Relaxed structures: Fm-3m Ag(100) on Fm-3m La(100)

13 cells of Ag(100) on 8 of La(100), with [05-1] along [001]; the film is strained by +1.0% and +1.0% in the plane and −1.4% along its normal. The learned potential PET-MAD placed the film on the substrate, for up to three pairs of terminations. DFT then relaxed up to 6 Å on each side of the interface, with the rest of the substrate held and the rest of the film rigid, and the same atoms of each slab alone.

The interface (Ag78La40), relaxed in r2SCAN+rVV10:
118
Lattice="7.4313 7.4313 0 -7.4313 7.4313 0 0 0 35.84" pbc="T T F"
La 0.005 3.695 6.54
La -3.711 7.411 6.54
La 0.005 7.411 6.54
La 3.72 7.411 6.54
La -3.711 11.127 6.54
La 0.005 11.127 6.54
La 3.72 11.127 6.54
La 0.005 14.842 6.54
La -1.851 5.562 8.889
La 1.865 5.562 8.889
La -5.566 9.277 8.889
La -1.851 9.277 8.889
La 1.865 9.277 8.889
La 5.58 9.277 8.889
La -1.851 12.993 8.889
La 1.865 12.993 8.889
La 0 0 11.606
La -3.716 3.716 11.606
La 0 3.716 11.606
La 3.716 3.716 11.606
La -3.716 7.431 11.606
La 0 7.431 11.606
La 3.716 7.431 11.606
La 0 11.147 11.606
La 5.499 5.587 14.25
La 1.873 9.341 14.205
La -1.773 1.774 14.302
La 1.868 1.951 14.279
La -5.583 5.617 14.286
La -1.895 5.573 14.274
La 1.859 5.635 14.314
La -1.748 9.19 14.287
La -0.171 3.606 16.942
La 3.693 3.981 16.918
La 0.251 7.344 16.915
La 3.775 7.769 16.895
La -0.128 10.879 16.92
La 3.458 11.284 16.902
La -3.504 7.548 16.951
La 0.032 14.568 16.972
Ag 1.812 9.351 19.208
Ag 2.309 6.335 19.342
Ag -1.242 8.837 19.332
Ag 1.275 12.389 19.341
Ag 4.815 9.883 19.369
Ag -3.332 5.454 19.497
Ag -0.588 5.834 19.487
Ag 5.291 7.03 19.506
Ag -1.714 11.722 19.477
Ag 2.842 3.577 19.734
Ag 0.125 3.042 19.808
Ag -6.75 7.754 19.779
Ag -4.028 8.297 19.76
Ag 0.623 7.709 21.332
Ag 0.121 10.517 21.335
Ag 3.434 8.211 21.362
Ag 2.928 11.027 21.357
Ag -1.717 4.219 21.55
Ag 4.048 5.412 21.525
Ag -2.179 7.112 21.521
Ag -0.486 13.319 21.53
Ag -1.169 1.33 21.605
Ag 1.172 4.894 21.588
Ag -5.047 6.437 21.587
Ag -2.713 9.995 21.567
Ag 1.787 1.956 21.769
Ag 1.769 9.372 23.442
Ag 0.009 3.11 23.547
Ag 2.942 3.716 23.549
Ag -3.363 5.344 23.525
Ag -0.52 5.988 23.521
Ag 2.326 6.576 23.501
Ag 5.171 7.071 23.523
Ag -6.811 7.608 23.544
Ag -3.882 8.22 23.543
Ag -1.026 8.829 23.49
Ag 4.57 9.923 23.506
Ag -1.614 11.667 23.519
Ag 1.226 12.17 23.497
Ag -1.083 1.374 25.524
Ag 1.775 1.946 25.524
Ag -1.654 4.232 25.524
Ag 1.204 4.804 25.524
Ag 4.062 5.375 25.524
Ag -5.084 6.519 25.524
Ag -2.226 7.09 25.524
Ag 0.632 7.662 25.524
Ag 3.49 8.234 25.524
Ag -2.798 9.949 25.524
Ag 0.061 10.52 25.524
Ag 2.919 11.092 25.524
Ag -0.511 13.378 25.524
Ag 0.057 3.087 27.547
Ag 2.915 3.658 27.547
Ag -3.373 5.373 27.547
Ag -0.514 5.945 27.547
Ag 2.344 6.516 27.547
Ag 5.202 7.088 27.547
Ag -6.802 7.66 27.547
Ag -3.944 8.231 27.547
Ag -1.086 8.803 27.547
Ag 1.772 9.375 27.547
Ag 4.63 9.946 27.547
Ag -1.658 11.661 27.547
Ag 1.2 12.233 27.547
Ag -1.087 1.374 29.525
Ag 1.771 1.945 29.525
Ag -1.659 4.232 29.525
Ag 1.199 4.803 29.525
Ag 4.057 5.375 29.525
Ag -5.089 6.518 29.525
Ag -2.231 7.09 29.525
Ag 0.627 7.662 29.525
Ag 3.486 8.233 29.525
Ag -2.802 9.948 29.525
Ag 0.056 10.52 29.525
Ag 2.914 11.091 29.525
Ag -0.516 13.378 29.525

The strained slab of Fm-3m Ag(100) alone (Ag78), relaxed in r2SCAN+rVV10:
78
Lattice="7.4313 7.4313 0 -7.4313 7.4313 0 0 0 23.04" pbc="T T F"
Ag 0.1 3.101 6.573
Ag 2.958 3.673 6.573
Ag -3.33 5.388 6.573
Ag -0.472 5.959 6.573
Ag 2.386 6.531 6.573
Ag 5.244 7.103 6.573
Ag -6.76 7.674 6.573
Ag -3.902 8.246 6.573
Ag -1.044 8.818 6.573
Ag 1.815 9.389 6.573
Ag 4.673 9.961 6.573
Ag -1.615 11.676 6.573
Ag 1.243 12.247 6.573
Ag -1.043 1.386 8.535
Ag 1.815 1.957 8.535
Ag -1.615 4.244 8.535
Ag 1.244 4.816 8.535
Ag 4.102 5.387 8.535
Ag -5.044 6.53 8.535
Ag -2.186 7.102 8.535
Ag 0.672 7.674 8.535
Ag 3.53 8.245 8.535
Ag -2.758 9.96 8.535
Ag 0.1 10.532 8.535
Ag 2.958 11.104 8.535
Ag -0.471 13.39 8.535
Ag 0.101 3.1 10.527
Ag 2.959 3.672 10.527
Ag -3.329 5.387 10.527
Ag -0.47 5.959 10.527
Ag 2.388 6.53 10.527
Ag 5.246 7.102 10.527
Ag -6.758 7.673 10.527
Ag -3.9 8.245 10.527
Ag -1.042 8.817 10.527
Ag 1.816 9.388 10.527
Ag 4.674 9.96 10.527
Ag -1.614 11.675 10.527
Ag 1.244 12.247 10.527
Ag -1.041 1.386 12.527
Ag 1.817 1.957 12.527
Ag -1.613 4.244 12.527
Ag 1.245 4.815 12.527
Ag 4.103 5.387 12.527
Ag -5.043 6.53 12.527
Ag -2.184 7.102 12.527
Ag 0.674 7.674 12.527
Ag 3.532 8.245 12.527
Ag -2.756 9.96 12.527
Ag 0.102 10.532 12.527
Ag 2.96 11.103 12.527
Ag -0.47 13.39 12.527
Ag 0.099 3.098 14.55
Ag 2.957 3.67 14.55
Ag -3.331 5.385 14.55
Ag -0.473 5.956 14.55
Ag 2.385 6.528 14.55
Ag 5.243 7.1 14.55
Ag -6.761 7.671 14.55
Ag -3.903 8.243 14.55
Ag -1.045 8.815 14.55
Ag 1.814 9.386 14.55
Ag 4.672 9.958 14.55
Ag -1.616 11.673 14.55
Ag 1.242 12.244 14.55
Ag -1.046 1.385 16.527
Ag 1.812 1.957 16.527
Ag -1.617 4.243 16.527
Ag 1.241 4.815 16.527
Ag 4.099 5.387 16.527
Ag -5.047 6.53 16.527
Ag -2.189 7.102 16.527
Ag 0.669 7.673 16.527
Ag 3.527 8.245 16.527
Ag -2.761 9.96 16.527
Ag 0.097 10.531 16.527
Ag 2.956 11.103 16.527
Ag -0.474 13.39 16.527
